Relaxed point defects in Al2MgGeN4 (Pmn21)

Each is one defect in a periodic cell, named by the atoms that it adds and removes. Nearby atoms may have rearranged, and its site needn't be the most stable one. Unless it was free, the lattice is the bulk crystal's, which may come from another functional.

N in place of one Mg atom (Al16Ge8Mg7N33, charge +3), loosely relaxed in r2SCAN:
64
Lattice="6.3902 5.4445 -5.0776 6.3902 -5.4445 -5.0776 -6.3902 5.4445 -5.0776" pbc="T T T"
N 6.386 4.568 -13.18
Al 4.817 3.605 -12.712
Al 7.93 3.591 -12.671
Mg 3.223 6.344 -12.713
N 1.69 3.627 -10.904
N 4.702 3.539 -10.828
N 8.064 3.489 -10.789
N 1.816 8.989 -10.809
N 3.136 0.894 -10.66
N 6.265 0.624 -10.604
N 9.599 0.846 -10.627
N 3.253 6.352 -10.614
Al 1.554 1.862 -10.175
Ge 3.211 4.497 -10.18
Mg 6.392 4.526 -10.171
Al 1.629 7.227 -10.15
Al 8.046 1.736 -10.105
Al 4.656 1.825 -10.121
N 6.221 -0.791 -8.598
N 9.608 -1.068 -8.289
N 7.896 1.849 -8.263
N 1.485 1.863 -8.294
N 4.852 1.872 -8.278
N 3.193 4.363 -8.309
N 3.139 -1.061 -8.247
N -1.487 1.897 -8.233
N -1.475 7.26 -8.246
N 1.453 7.257 -8.226
N 0.036 4.535 -8.144
N 6.409 4.56 -8.05
Al 4.696 -1.879 -7.663
Al 8.066 -1.874 -7.7
Ge 6.367 1.051 -7.669
Ge -0.022 6.291 -7.666
Mg 3.192 6.315 -7.653
Ge 0.005 0.947 -7.63
Mg 3.157 0.917 -7.596
Al 1.607 3.606 -7.629
Al 4.788 3.639 -7.618
Al 8.019 3.62 -7.62
Al -1.521 3.662 -7.644
N 4.696 -1.857 -5.793
N 6.4 1.026 -5.799
N 0.008 1.057 -5.752
N 1.724 3.569 -5.756
N 6.375 -4.383 -5.72
N 4.674 3.54 -5.737
N 3.175 0.834 -5.512
N -1.379 3.926 -5.54
Al 4.788 -3.62 -5.07
Ge 3.185 -0.996 -5.074
Mg 6.389 -0.924 -5.13
Al 1.583 1.814 -5.089
Al 4.778 1.781 -5.085
Ge 3.203 4.478 -5.08
Mg 6.4 4.518 -5.137
Al -1.518 1.797 -5.03
Ge -3.259 4.595 -4.999
N -0.361 4.767 -4.947
N 3.237 -1.096 -3.18
N -1.495 1.839 -3.184
N 1.457 1.852 -3.215
Mg 3.17 0.888 -2.621
Ge -0.005 0.941 -2.509

N in place of one Mg atom (Al16Ge8Mg7N33, charge -1), loosely relaxed in r2SCAN:
64
Lattice="6.3902 5.4445 -5.0776 6.3902 -5.4445 -5.0776 -6.3902 5.4445 -5.0776" pbc="T T T"
N 6.384 4.564 -13.166
Al 4.795 3.613 -12.7
Al 7.974 3.596 -12.684
N 6.444 0.968 -10.894
N 1.765 3.529 -10.795
N 4.72 3.519 -10.816
N 8.066 3.518 -10.8
N 1.67 9.033 -10.798
N 9.643 0.877 -10.658
N 3.188 0.838 -10.627
N 3.197 6.278 -10.61
Al 4.779 1.74 -10.169
Mg 6.396 4.518 -10.183
Al 1.602 7.27 -10.162
Al 8.025 1.697 -10.121
Al 1.613 1.796 -10.146
Ge 3.223 4.452 -10.148
N 3.18 -1.086 -8.272
N 9.581 -1.068 -8.271
N -1.485 1.845 -8.286
N 4.918 1.837 -8.294
N 1.488 1.853 -8.261
N 3.201 4.355 -8.276
N -1.507 7.299 -8.27
N 1.484 7.285 -8.278
N 7.883 1.867 -8.244
N -0.022 4.548 -8.219
N 6.379 4.577 -8.077
N 6.381 -0.886 -7.696
Mg 3.194 0.887 -7.657
Al 1.553 3.644 -7.676
Ge -0.014 6.332 -7.732
Mg 3.205 6.34 -7.674
Al 4.786 -1.823 -7.613
Al 7.976 -1.815 -7.603
Ge -0.007 0.946 -7.608
Ge 6.401 0.942 -7.579
Mg 9.593 0.912 -7.626
Al -1.598 3.619 -7.62
Al 4.793 3.603 -7.616
Al 7.977 3.623 -7.6
N -1.811 3.505 -5.807
N 1.671 3.698 -5.798
N 6.397 -4.371 -5.737
N 4.614 -1.877 -5.722
N -0.012 1.049 -5.733
N 6.369 1.132 -5.698
N 4.644 3.579 -5.734
N 3.145 0.894 -5.552
Mg 6.381 -0.916 -5.311
Al 4.797 -3.612 -5.081
Ge 3.143 -0.964 -5.071
Al -1.598 1.849 -5.089
Al 4.752 1.828 -5.078
Al 1.534 1.899 -5.094
Ge -3.176 4.448 -5.087
Ge 3.164 4.532 -5.074
Mg 6.365 4.532 -5.121
N 0.547 5.239 -5.032
N 3.173 -1.06 -3.199
N -1.493 1.862 -3.201
N 1.478 1.881 -3.211
Mg 3.17 0.901 -2.582
Ge -0.007 0.967 -2.54

N in place of one Mg atom (Al16Ge8Mg7N33, charge -3), loosely relaxed in r2SCAN:
64
Lattice="6.3902 5.4445 -5.0776 6.3902 -5.4445 -5.0776 -6.3902 5.4445 -5.0776" pbc="T T T"
N 6.39 4.567 -13.214
Al 4.845 3.586 -12.721
Al 7.947 3.609 -12.732
N 6.392 1.227 -10.942
N 8.07 3.615 -10.861
N 1.779 3.542 -10.824
N 4.704 3.588 -10.838
N 1.696 9.07 -10.823
N 3.175 6.298 -10.702
N 9.551 0.818 -10.623
N 3.205 0.873 -10.644
Al 1.607 1.816 -10.181
Al 4.827 1.801 -10.203
Al 7.963 1.823 -10.208
Ge 3.208 4.485 -10.188
Mg 6.386 4.522 -10.189
Al 1.616 7.284 -10.202
N 7.025 -0.402 -8.414
N 7.968 2.106 -8.358
N 9.679 -1.15 -8.304
N 3.133 -1.074 -8.306
N -1.511 1.828 -8.265
N 1.48 1.821 -8.309
N 4.925 1.898 -8.317
N 3.185 4.354 -8.314
N -1.465 7.296 -8.346
N 1.5 7.297 -8.328
N -0.001 4.556 -8.237
N 6.387 4.624 -8.092
Mg 9.494 0.849 -7.738
Mg 3.233 0.897 -7.686
Ge 6.519 1.143 -7.69
Al 1.561 3.605 -7.663
Ge 0.004 6.356 -7.656
Al 4.593 -1.98 -7.591
Al 7.976 -1.792 -7.649
Ge -0.01 0.935 -7.627
Al -1.571 3.636 -7.631
Al 4.79 3.645 -7.643
Al 8.023 3.753 -7.616
Mg 3.127 6.271 -7.645
N 6.168 -1.258 -7.49
N 1.797 3.481 -5.86
N 6.371 -4.356 -5.757
N -0.01 1.033 -5.752
N 6.413 1.136 -5.801
N -1.77 3.525 -5.8
N 4.7 3.595 -5.775
N 4.522 -1.991 -5.684
N 3.205 0.858 -5.588
Mg 6.335 -0.955 -5.419
Mg 6.379 4.549 -5.155
Al 4.74 -3.684 -5.051
Ge 3.157 -0.952 -5.064
Al -1.618 1.827 -5.134
Al 1.583 1.839 -5.125
Al 4.8 1.83 -5.139
Ge 3.136 4.425 -5.091
Ge -3.146 4.48 -5.107
N 3.227 -0.971 -3.188
N -1.604 1.743 -3.244
N 1.485 1.858 -3.242
Ge -0.032 1.016 -2.57
Mg 3.213 0.976 -2.601

N in place of one Mg atom (Al16Ge8Mg7N33, charge -5), loosely relaxed in r2SCAN:
64
Lattice="6.3902 5.4445 -5.0776 6.3902 -5.4445 -5.0776 -6.3902 5.4445 -5.0776" pbc="T T T"
N 6.391 4.564 -13.148
Al 4.953 3.4 -12.561
Al 7.827 3.401 -12.561
N 6.383 2.154 -11.611
N 1.765 3.493 -10.753
N 1.695 9.097 -10.813
N 4.635 3.597 -10.695
N 8.145 3.591 -10.694
N 3.226 6.264 -10.685
N 3.245 0.836 -10.596
N 9.536 0.838 -10.596
Al 1.619 7.264 -10.363
Mg 6.39 4.465 -10.185
Al 5.013 1.724 -10.141
Al 7.776 1.725 -10.138
Al 1.646 1.772 -10.124
Ge 3.175 4.481 -10.1
Mg -0.001 9.952 -10.141
N 6.396 0.579 -9.738
N -1.591 7.249 -8.522
N 1.589 7.251 -8.52
N -1.471 1.835 -8.259
N 1.471 1.835 -8.259
N 3.156 -1.164 -8.223
N 9.624 -1.163 -8.223
N 3.154 4.407 -8.226
N 0 4.557 -8.167
N 4.787 1.903 -8.149
N 7.997 1.902 -8.141
N 6.391 4.561 -8.083
Ge 6.391 0.831 -7.904
Ge -0.001 6.433 -7.923
Mg 3.169 0.832 -7.683
Mg 9.615 0.832 -7.678
Al 4.778 -1.886 -7.574
Al 8.002 -1.887 -7.574
N 6.39 -1.059 -7.572
Ge 0 0.915 -7.589
Al -1.563 3.621 -7.576
Al 1.563 3.621 -7.575
Al 4.763 3.629 -7.601
Al 8.017 3.629 -7.598
Mg -3.151 6.34 -7.623
Mg 3.151 6.341 -7.624
N 6.391 1.094 -5.833
N -1.796 3.456 -5.767
N 1.796 3.457 -5.766
N 6.391 -4.395 -5.708
N 4.625 -1.952 -5.675
N 0.001 1.01 -5.707
N 4.695 3.65 -5.738
N 3.165 0.817 -5.613
Mg 6.39 -0.925 -5.397
Al 4.771 1.818 -5.286
Al -1.603 1.792 -5.077
Al 1.605 1.791 -5.078
Al 4.745 -3.672 -5.047
Ge 3.214 -0.964 -5.023
Ge -3.142 4.44 -5.035
Ge 3.143 4.441 -5.035
N -1.507 1.789 -3.178
N 1.509 1.789 -3.179
N 3.235 -1.038 -3.149
Ge 0.001 0.925 -2.515

N in place of one Mg atom (Al16Ge8Mg7N33, charge +2, atomic moments summing to 0.7 μB), loosely relaxed in r2SCAN:
64
Lattice="6.3902 5.4445 -5.0776 6.3902 -5.4445 -5.0776 -6.3902 5.4445 -5.0776" pbc="T T T"
N 6.383 4.567 -13.173
Al 4.809 3.602 -12.709
Al 7.934 3.592 -12.67
N 1.682 3.635 -10.92
N 4.698 3.538 -10.826
N 8.062 3.483 -10.785
N 1.806 8.994 -10.804
N 3.131 0.902 -10.653
N 6.251 0.678 -10.617
N 9.598 0.843 -10.628
N 3.252 6.36 -10.618
Al 1.558 1.866 -10.187
Ge 3.207 4.498 -10.189
Mg 6.389 4.527 -10.178
Al 1.619 7.231 -10.15
Al 8.021 1.717 -10.112
Al 4.674 1.811 -10.121
N 6.239 -0.798 -8.542
N 9.605 -1.071 -8.292
N 7.882 1.842 -8.264
N 1.477 1.865 -8.306
N 4.843 1.877 -8.27
N 3.194 4.368 -8.314
N 3.132 -1.059 -8.242
N -1.491 1.896 -8.233
N -1.472 7.258 -8.243
N 1.451 7.258 -8.226
N 0.034 4.535 -8.133
N 6.407 4.564 -8.062
Al 4.708 -1.853 -7.667
Al 8.017 -1.842 -7.738
Ge 6.35 1.023 -7.674
Mg 3.194 6.324 -7.659
Ge 0.004 0.949 -7.629
Mg 3.149 0.919 -7.602
Mg 9.604 0.898 -7.643
Al 1.611 3.605 -7.624
Al 4.79 3.635 -7.616
Al 8.01 3.613 -7.616
Al -1.523 3.661 -7.616
Ge -0.02 6.291 -7.624
N 4.694 -1.861 -5.79
N 6.4 1.019 -5.798
N 0.011 1.058 -5.751
N 1.787 3.53 -5.774
N 6.372 -4.381 -5.725
N 4.71 3.544 -5.731
N 3.185 0.823 -5.513
N -1.434 3.915 -5.541
Al 4.784 -3.621 -5.071
Ge 3.186 -1.004 -5.068
Mg 6.386 -0.924 -5.117
Al 1.595 1.809 -5.089
Al 4.79 1.78 -5.081
Ge 3.221 4.467 -5.087
Mg 6.416 4.524 -5.128
Al -1.516 1.826 -5.041
Ge -3.235 4.588 -5.007
N -0.322 4.736 -4.967
N 3.233 -1.099 -3.172
N -1.493 1.853 -3.19
N 1.462 1.852 -3.216
Mg 3.169 0.894 -2.61
Ge -0.004 0.946 -2.516

N in place of one Mg atom (Al16Ge8Mg7N33, charge -2, atomic moments summing to 0.7 μB), loosely relaxed in r2SCAN:
64
Lattice="6.3902 5.4445 -5.0776 6.3902 -5.4445 -5.0776 -6.3902 5.4445 -5.0776" pbc="T T T"
N 6.39 4.542 -13.143
Al 4.785 3.588 -12.718
Al 7.98 3.571 -12.686
Mg 3.257 6.313 -12.643
N 5.925 0.924 -11.009
N 1.755 3.524 -10.804
N 8.093 3.512 -10.793
N 4.667 3.567 -10.83
N 1.68 9.044 -10.753
N 3.072 0.831 -10.626
N 9.711 0.831 -10.645
N 3.199 6.294 -10.577
Al 4.578 1.822 -10.157
Mg 6.388 4.475 -10.178
Al 1.569 7.254 -10.202
Al 1.559 1.801 -10.134
Ge 3.187 4.477 -10.132
N 6.822 0.717 -10.018
Al 8.266 1.811 -10.008
N 3.191 -1.1 -8.253
N 9.578 -1.08 -8.277
N -1.466 1.832 -8.259
N 1.48 1.83 -8.261
N 4.854 1.866 -8.306
N 3.196 4.353 -8.265
N -1.526 7.297 -8.347
N 1.473 7.265 -8.276
N 0.002 4.526 -8.245
N 8.033 1.903 -8.145
N 6.401 4.55 -8.074
Ge 6.434 0.904 -7.893
N 6.388 -0.941 -7.753
Ge -0.052 6.323 -7.755
Mg 3.194 6.325 -7.662
Al 4.8 -1.848 -7.611
Al 7.977 -1.848 -7.626
Ge 0.007 0.926 -7.583
Mg 3.188 0.878 -7.64
Al -1.562 3.618 -7.601
Al 1.564 3.613 -7.612
Al 4.796 3.598 -7.601
Al 8.012 3.634 -7.543
N 6.383 1.122 -5.828
N -1.787 3.511 -5.777
N 1.772 3.511 -5.792
N 6.391 -4.397 -5.736
N 4.629 -1.92 -5.716
N -0.003 1.01 -5.71
N 4.692 3.584 -5.733
N 3.176 0.836 -5.56
Mg 6.387 -0.887 -5.383
Al 4.795 1.807 -5.154
Al 4.834 -3.644 -5.058
Ge 3.191 -0.969 -5.055
Al -1.583 1.841 -5.069
Al 1.583 1.836 -5.089
Ge -3.17 4.456 -5.067
Ge 3.157 4.456 -5.093
Mg 6.375 4.527 -5.095
N 3.206 -1.061 -3.18
N -1.491 1.833 -3.187
N 1.49 1.832 -3.202
Mg 3.19 0.895 -2.574
Ge 0.001 0.938 -2.536

N in place of one Mg atom (Al16Ge8Mg7N33, charge -4, atomic moments summing to 0.7 μB), loosely relaxed in r2SCAN:
64
Lattice="6.3902 5.4445 -5.0776 6.3902 -5.4445 -5.0776 -6.3902 5.4445 -5.0776" pbc="T T T"
N 6.391 4.538 -13.128
Al 4.86 3.483 -12.601
Al 7.922 3.482 -12.601
N 6.39 1.97 -11.39
N 1.738 3.501 -10.773
N 1.693 9.08 -10.817
N 4.615 3.576 -10.733
N 8.167 3.576 -10.733
N 3.204 6.275 -10.665
N 3.23 0.829 -10.606
N 9.551 0.828 -10.605
Al 1.608 7.272 -10.301
Mg 6.391 4.427 -10.218
Al 4.941 1.679 -10.128
Al 7.841 1.679 -10.128
Al 1.631 1.773 -10.136
Ge 3.166 4.475 -10.117
Mg 0 9.948 -10.141
N 6.391 0.427 -9.764
N 1.553 7.281 -8.45
N -1.553 7.281 -8.45
N -1.472 1.827 -8.264
N 1.473 1.827 -8.265
N 3.175 -1.133 -8.241
N 9.606 -1.133 -8.241
N 4.811 1.911 -8.196
N 7.969 1.911 -8.196
N 3.155 4.402 -8.241
N 0 4.566 -8.172
N 6.39 4.558 -8.1
Ge 6.39 0.892 -7.853
Ge 0 6.423 -7.827
N 6.39 -0.993 -7.654
Mg 3.18 0.859 -7.664
Mg 9.601 0.859 -7.665
Al 4.79 -1.87 -7.592
Al 7.991 -1.87 -7.592
Ge 0 0.911 -7.586
Al -1.56 3.617 -7.585
Al 1.561 3.617 -7.585
Al 4.767 3.638 -7.608
Al 8.014 3.638 -7.608
Mg -3.155 6.343 -7.635
Mg 3.155 6.344 -7.635
N 6.39 1.113 -5.822
N -1.797 3.454 -5.778
N 1.797 3.454 -5.779
N 6.391 -4.41 -5.716
N 4.653 -1.944 -5.695
N 0 0.998 -5.708
N 4.699 3.636 -5.739
N 3.187 0.83 -5.587
Mg 6.39 -0.902 -5.361
Al 4.782 1.827 -5.223
Al 4.76 -3.672 -5.057
Al -1.599 1.793 -5.078
Al 1.599 1.793 -5.079
Ge -3.145 4.437 -5.057
Ge 3.146 4.436 -5.056
Ge 3.226 -0.969 -5.039
N 3.236 -1.043 -3.163
N -1.502 1.803 -3.18
N 1.503 1.803 -3.181
Ge 0 0.921 -2.524

N in place of one Al atom (Al15Ge8Mg8N33, charge +2), loosely relaxed in r2SCAN:
64
Lattice="6.3902 5.4445 -5.0776 6.3902 -5.4445 -5.0776 -6.3902 5.4445 -5.0776" pbc="T T T"
N 6.385 4.552 -13.194
Al 4.777 3.584 -12.716
Al 7.994 3.601 -12.69
N 6.447 1.047 -10.811
N 4.664 3.54 -10.821
N 8.088 3.58 -10.807
N 1.749 8.991 -10.813
N 1.549 3.269 -10.684
N 3.373 0.762 -10.58
N 9.608 0.844 -10.626
N 3.165 6.203 -10.589
Al 4.832 1.76 -10.156
Al 8.007 1.82 -10.154
Mg 6.394 4.505 -10.171
Mg 0.087 9.98 -10.196
Ge 3.244 4.406 -10.065
Al 1.599 7.252 -10.137
N 1.051 2.18 -10.02
N 1.284 2.019 -8.691
N 3.193 -1.113 -8.271
N -1.545 1.853 -8.258
N 4.953 1.903 -8.27
N 7.894 1.864 -8.274
N -1.499 7.286 -8.292
N 1.494 7.29 -8.264
N 9.543 -1.098 -8.233
N 3.208 4.345 -8.227
N -0.021 4.582 -8.103
N 6.403 -0.885 -8.046
N 6.411 4.619 -7.985
Mg 3.22 0.898 -7.91
Al 7.946 -1.889 -7.669
Ge -0.115 0.886 -7.654
Mg 3.205 6.354 -7.65
Al 4.786 -1.821 -7.613
Mg 9.539 0.87 -7.614
Ge 6.409 0.964 -7.608
Al -1.614 3.632 -7.598
Al 4.824 3.619 -7.556
Al 8.027 3.614 -7.604
Al 1.568 3.73 -7.625
Ge -0.005 6.412 -7.602
Mg -3.167 6.334 -7.528
N 0.037 1.039 -5.8
N 1.71 3.555 -5.774
N 4.659 -1.864 -5.736
N 3.197 0.883 -5.69
N 6.397 1.072 -5.735
N -1.678 3.482 -5.734
N 4.714 3.622 -5.685
N 6.564 -4.123 -5.572
Ge 3.168 -0.915 -5.099
Mg 6.268 -0.833 -5.096
Al -1.588 1.764 -5.082
Al 1.641 1.793 -5.135
Al 4.78 1.824 -5.101
Ge -3.142 4.456 -5.081
Mg -0.016 4.518 -5.115
Ge 3.191 4.471 -5.056
Al 4.674 -3.561 -5.025
N 3.201 -1.047 -3.22
N -1.449 1.84 -3.171
N 1.549 1.832 -3.241
Ge 0.075 1 -2.577

N in place of one Al atom (Al15Ge8Mg8N33, charge -2), loosely relaxed in r2SCAN:
64
Lattice="6.3902 5.4445 -5.0776 6.3902 -5.4445 -5.0776 -6.3902 5.4445 -5.0776" pbc="T T T"
N 6.343 4.531 -13.092
Al 4.759 3.603 -12.699
Al 7.968 3.621 -12.684
Mg 3.156 6.318 -12.657
N 1.662 3.849 -10.893
N 6.5 1.106 -10.828
N 4.69 3.576 -10.813
N 8.099 3.604 -10.799
N 1.733 9.011 -10.821
N 3.672 0.655 -10.743
N 9.581 0.881 -10.658
N 3.238 6.326 -10.556
Al 4.874 1.816 -10.165
Al 8.038 1.844 -10.151
Ge 3.163 4.455 -10.172
Mg 6.383 4.529 -10.167
Al 1.615 7.26 -10.165
Mg 0.104 10.071 -10.101
N 1.19 1.026 -9.819
N 1.298 1.781 -8.488
N 3.178 -1.092 -8.268
N 9.571 -1.064 -8.324
N 4.924 1.907 -8.273
N 7.884 1.872 -8.266
N 3.188 4.346 -8.276
N -1.499 7.309 -8.31
N 1.479 7.309 -8.286
N 6.357 -0.855 -8.15
N -1.567 1.851 -8.235
N -0.046 4.582 -8.085
N 6.405 4.628 -8.044
Mg 3.138 0.933 -7.871
Al 1.546 3.581 -7.767
Mg 3.188 6.336 -7.686
Al 4.787 -1.809 -7.613
Al 7.97 -1.787 -7.596
Ge -0.082 0.912 -7.575
Ge 6.383 0.954 -7.615
Al -1.633 3.622 -7.583
Al 7.985 3.639 -7.606
Al 4.813 3.655 -7.601
Mg -3.191 6.378 -7.555
Ge -0.015 6.413 -7.613
N 1.706 3.552 -5.836
N 4.652 -1.829 -5.726
N 0.014 1.037 -5.691
N 6.377 1.093 -5.742
N -1.676 3.468 -5.722
N 4.724 3.628 -5.727
N 6.312 -4.287 -5.61
N 3.186 0.911 -5.638
Mg -0.032 4.559 -5.192
Ge 3.182 -0.895 -5.086
Mg 6.372 -0.905 -5.115
Al 1.605 1.829 -5.085
Al 4.782 1.853 -5.113
Ge -3.145 4.473 -5.088
Ge 3.191 4.491 -5.121
Al 4.722 -3.578 -5.03
Al -1.573 1.785 -5.018
N 3.178 -1.04 -3.211
N 1.519 1.891 -3.198
N -1.467 1.856 -3.128
Ge 0.06 1.023 -2.433

N in place of one Al atom (Al15Ge8Mg8N33, charge -4), loosely relaxed in r2SCAN:
64
Lattice="6.3902 5.4445 -5.0776 6.3902 -5.4445 -5.0776 -6.3902 5.4445 -5.0776" pbc="T T T"
N 6.37 4.524 -13.161
Al 4.751 3.604 -12.705
Al 7.97 3.61 -12.691
Mg 3.184 6.281 -12.667
N 1.633 3.922 -11.187
N 6.426 1.132 -10.801
N 4.639 3.542 -10.827
N 8.109 3.577 -10.808
N 1.718 8.973 -10.808
N 3.445 0.683 -10.695
N 9.576 0.917 -10.617
N 3.167 6.28 -10.558
Al 4.764 1.793 -10.158
Mg 6.354 4.453 -10.161
Al 8.015 1.819 -10.134
Mg 0.048 4.448 -10.126
Ge 3.131 4.388 -10.077
Al 1.593 7.218 -10.149
N 1.71 3.182 -9.783
N 9.604 -1.063 -8.352
N 3.187 -1.13 -8.276
N -1.499 1.826 -8.289
N 4.928 1.879 -8.269
N -1.523 7.298 -8.274
N 1.464 7.295 -8.266
N 6.324 -0.853 -8.244
N 7.892 1.826 -8.249
N 3.333 4.473 -8.134
N 6.44 4.524 -8.1
N -0.078 4.608 -8.008
Al 7.949 -1.874 -7.855
Mg 3.205 0.88 -7.792
Al 1.623 3.594 -7.847
Al 4.817 -1.831 -7.628
Ge 6.385 0.909 -7.61
Al -1.608 3.581 -7.609
Al 4.852 3.633 -7.57
Al 7.992 3.592 -7.608
Ge -0.039 6.415 -7.585
Mg 3.217 6.39 -7.62
Ge -0.045 0.902 -7.547
N 1.512 1.783 -7.505
N 6.229 -4.5 -5.826
N -1.702 3.445 -5.754
N 1.707 3.692 -5.753
N 4.704 -1.869 -5.739
N -0.141 0.912 -5.662
N 6.377 1.036 -5.723
N 4.727 3.549 -5.704
N 3.274 0.82 -5.584
Al 1.574 1.801 -5.454
Mg -0.041 4.555 -5.257
Al 4.828 -3.65 -5.109
Ge 3.221 -0.955 -5.076
Al 4.783 1.795 -5.075
Ge -3.15 4.432 -5.096
Ge 3.215 4.513 -5.141
Mg 6.437 4.571 -5.114
Al -1.638 1.742 -5.032
N 1.475 1.808 -3.391
N 3.19 -1.105 -3.198
N -1.489 1.879 -3.193
Ge 0.021 0.95 -2.541
Mg 3.125 0.913 -2.529

N in place of one Al atom (Al15Ge8Mg8N33, charge -6), loosely relaxed in r2SCAN:
64
Lattice="6.3902 5.4445 -5.0776 6.3902 -5.4445 -5.0776 -6.3902 5.4445 -5.0776" pbc="T T T"
N 6.441 4.541 -13.128
Al 4.825 3.586 -12.805
Al 7.973 3.599 -12.645
N 4.575 3.536 -10.921
N 6.421 1.197 -10.802
N 8.102 3.605 -10.771
N 1.708 8.972 -10.8
N 3.452 0.665 -10.671
N 9.56 0.99 -10.622
Ge 2.879 4.378 -10.615
N 3.181 6.293 -10.473
Al 4.747 1.811 -10.128
Al 8.013 1.836 -10.117
Mg 6.284 4.417 -10.146
Al 1.577 7.203 -10.144
Mg 0.068 10.015 -10.141
N 1.824 3.386 -9.613
N 9.867 -1.054 -8.594
Al 8.005 -1.747 -8.392
N 6.064 -0.827 -8.43
N -1.499 1.806 -8.255
N 4.955 1.868 -8.258
N 7.874 1.854 -8.255
N -1.5 7.236 -8.256
N 1.457 7.302 -8.259
N 3.136 -1.123 -8.247
N 6.414 4.537 -8.089
Al 1.658 3.568 -7.863
N -0.057 4.553 -7.811
Mg 3.227 0.901 -7.733
Mg 3.191 6.358 -7.656
Al 4.767 -1.838 -7.643
Mg 9.474 0.696 -7.635
Ge 6.478 0.766 -7.57
Al -1.625 3.543 -7.58
Al 7.971 3.587 -7.6
Ge -0.018 6.391 -7.572
Ge -0.047 0.904 -7.484
Al 4.877 3.566 -7.507
N 1.512 1.801 -7.359
N 3.251 4.411 -7.449
N 8.002 -0.794 -6.854
N 6.226 -4.495 -5.766
N 4.732 -1.867 -5.733
N 6.374 0.978 -5.671
N -1.761 3.395 -5.74
N 4.906 3.445 -5.666
N -0.159 0.88 -5.603
N 3.278 0.81 -5.534
Al 1.558 1.758 -5.354
Ge 3.312 4.49 -5.422
Mg -0.133 4.591 -5.379
Mg 6.624 -1.115 -5.283
N 1.633 3.644 -5.266
Al 4.794 -3.658 -5.078
Ge 3.243 -0.964 -5.052
Ge -3.162 4.415 -5.064
Al -1.646 1.719 -4.99
Al 4.82 1.745 -5.043
N 1.484 1.772 -3.298
N 3.193 -1.114 -3.177
N -1.502 1.856 -3.151
Mg 3.142 0.912 -2.497
Ge 0.021 0.956 -2.487

N in place of one Al atom (Al15Ge8Mg8N33, charge +3, atomic moments summing to 0.7 μB), loosely relaxed in r2SCAN:
64
Lattice="6.3902 5.4445 -5.0776 6.3902 -5.4445 -5.0776 -6.3902 5.4445 -5.0776" pbc="T T T"
N 6.379 4.555 -13.188
Al 4.775 3.593 -12.712
Al 7.977 3.603 -12.684
N 6.432 1.037 -10.815
N 4.659 3.554 -10.814
N 8.081 3.576 -10.806
N 1.724 8.999 -10.81
N 3.504 0.687 -10.724
N 1.566 3.257 -10.69
N 9.604 0.843 -10.617
N 3.163 6.222 -10.603
Al 8.004 1.815 -10.152
Mg 6.398 4.527 -10.173
Mg 0.054 9.975 -10.186
Al 4.889 1.822 -10.131
Ge 3.245 4.435 -10.064
Al 1.589 7.244 -10.138
N 1.082 2.159 -10.03
N 1.335 1.985 -8.698
N 3.179 -1.065 -8.265
N -1.531 1.857 -8.263
N 4.916 1.891 -8.263
N 7.874 1.866 -8.275
N -1.483 7.295 -8.285
N 1.5 7.296 -8.265
N 9.54 -1.1 -8.232
N 3.206 4.36 -8.231
N -0.016 4.579 -8.11
N 6.395 -0.882 -8.044
N 6.401 4.62 -7.989
Al 7.942 -1.88 -7.667
Ge -0.108 0.888 -7.657
Mg 3.227 0.904 -7.722
Al 4.785 -1.817 -7.613
Mg 9.537 0.874 -7.631
Ge 6.401 0.96 -7.605
Al -1.604 3.63 -7.61
Al 4.813 3.628 -7.556
Al 8.01 3.614 -7.609
Al 1.574 3.728 -7.631
Ge 0.004 6.41 -7.612
Mg 3.202 6.358 -7.639
N 0.032 1.056 -5.805
N 1.713 3.551 -5.781
N 4.657 -1.87 -5.742
N 6.389 1.071 -5.736
N -1.681 3.513 -5.733
N 4.704 3.616 -5.688
N 6.583 -4.14 -5.576
N 3.196 0.876 -5.614
Ge 3.166 -0.942 -5.087
Mg 6.269 -0.839 -5.104
Al -1.592 1.77 -5.087
Al 1.625 1.805 -5.123
Al 4.791 1.832 -5.087
Ge -3.169 4.38 -5.051
Mg 0.004 4.513 -5.106
Ge 3.186 4.468 -5.054
Al 4.674 -3.565 -5.026
N 3.198 -1.072 -3.213
N 1.525 1.842 -3.236
N -1.463 1.851 -3.179
Mg 3.216 0.889 -2.611
Ge 0.055 1 -2.58

N in place of one Al atom (Al15Ge8Mg8N33, charge +1, atomic moments summing to 0.7 μB), loosely relaxed in r2SCAN:
64
Lattice="6.3902 5.4445 -5.0776 6.3902 -5.4445 -5.0776 -6.3902 5.4445 -5.0776" pbc="T T T"
N 6.384 4.568 -13.19
Al 4.784 3.598 -12.712
Al 7.986 3.609 -12.692
N 6.455 1.05 -10.809
N 4.67 3.542 -10.818
N 8.083 3.583 -10.807
N 1.742 8.993 -10.814
N 1.535 3.351 -10.681
N 3.398 0.752 -10.607
N 9.616 0.851 -10.626
N 3.16 6.195 -10.589
Al 4.84 1.768 -10.159
Al 8.017 1.822 -10.153
Mg 6.386 4.518 -10.175
Mg 0.084 10.007 -10.197
Ge 3.198 4.37 -10.089
Al 1.597 7.247 -10.142
N 1.166 2.094 -10.045
N 1.337 1.974 -8.617
N 3.189 -1.105 -8.273
N -1.549 1.858 -8.26
N 4.943 1.897 -8.27
N 7.89 1.861 -8.271
N -1.494 7.296 -8.294
N 1.492 7.294 -8.266
N 9.545 -1.095 -8.236
N 3.196 4.339 -8.238
N 6.4 -0.886 -8.058
N -0.033 4.585 -8.086
N 6.405 4.616 -8
Mg 3.176 0.924 -7.928
Ge -0.078 0.927 -7.671
Mg 3.202 6.342 -7.657
Al 7.951 -1.886 -7.624
Al 4.784 -1.82 -7.613
Mg 9.549 0.874 -7.616
Ge 6.4 0.957 -7.609
Al -1.621 3.627 -7.599
Al 4.815 3.623 -7.57
Al 8.014 3.617 -7.608
Al 1.555 3.689 -7.642
Ge -0.007 6.41 -7.602
Mg -3.169 6.341 -7.545
N 0.036 1.046 -5.799
N 1.709 3.557 -5.775
N 4.65 -1.85 -5.737
N 3.191 0.891 -5.676
N 6.392 1.064 -5.734
N -1.684 3.473 -5.73
N 4.714 3.624 -5.693
N 6.526 -4.15 -5.585
Ge 3.167 -0.91 -5.1
Mg 6.29 -0.861 -5.088
Al -1.589 1.749 -5.076
Al 1.631 1.801 -5.119
Al 4.78 1.826 -5.104
Ge -3.144 4.453 -5.083
Mg -0.016 4.515 -5.121
Ge 3.188 4.475 -5.058
Al 4.715 -3.558 -5.036
N 3.192 -1.046 -3.217
N -1.449 1.837 -3.164
N 1.541 1.839 -3.226
Ge 0.076 0.998 -2.526
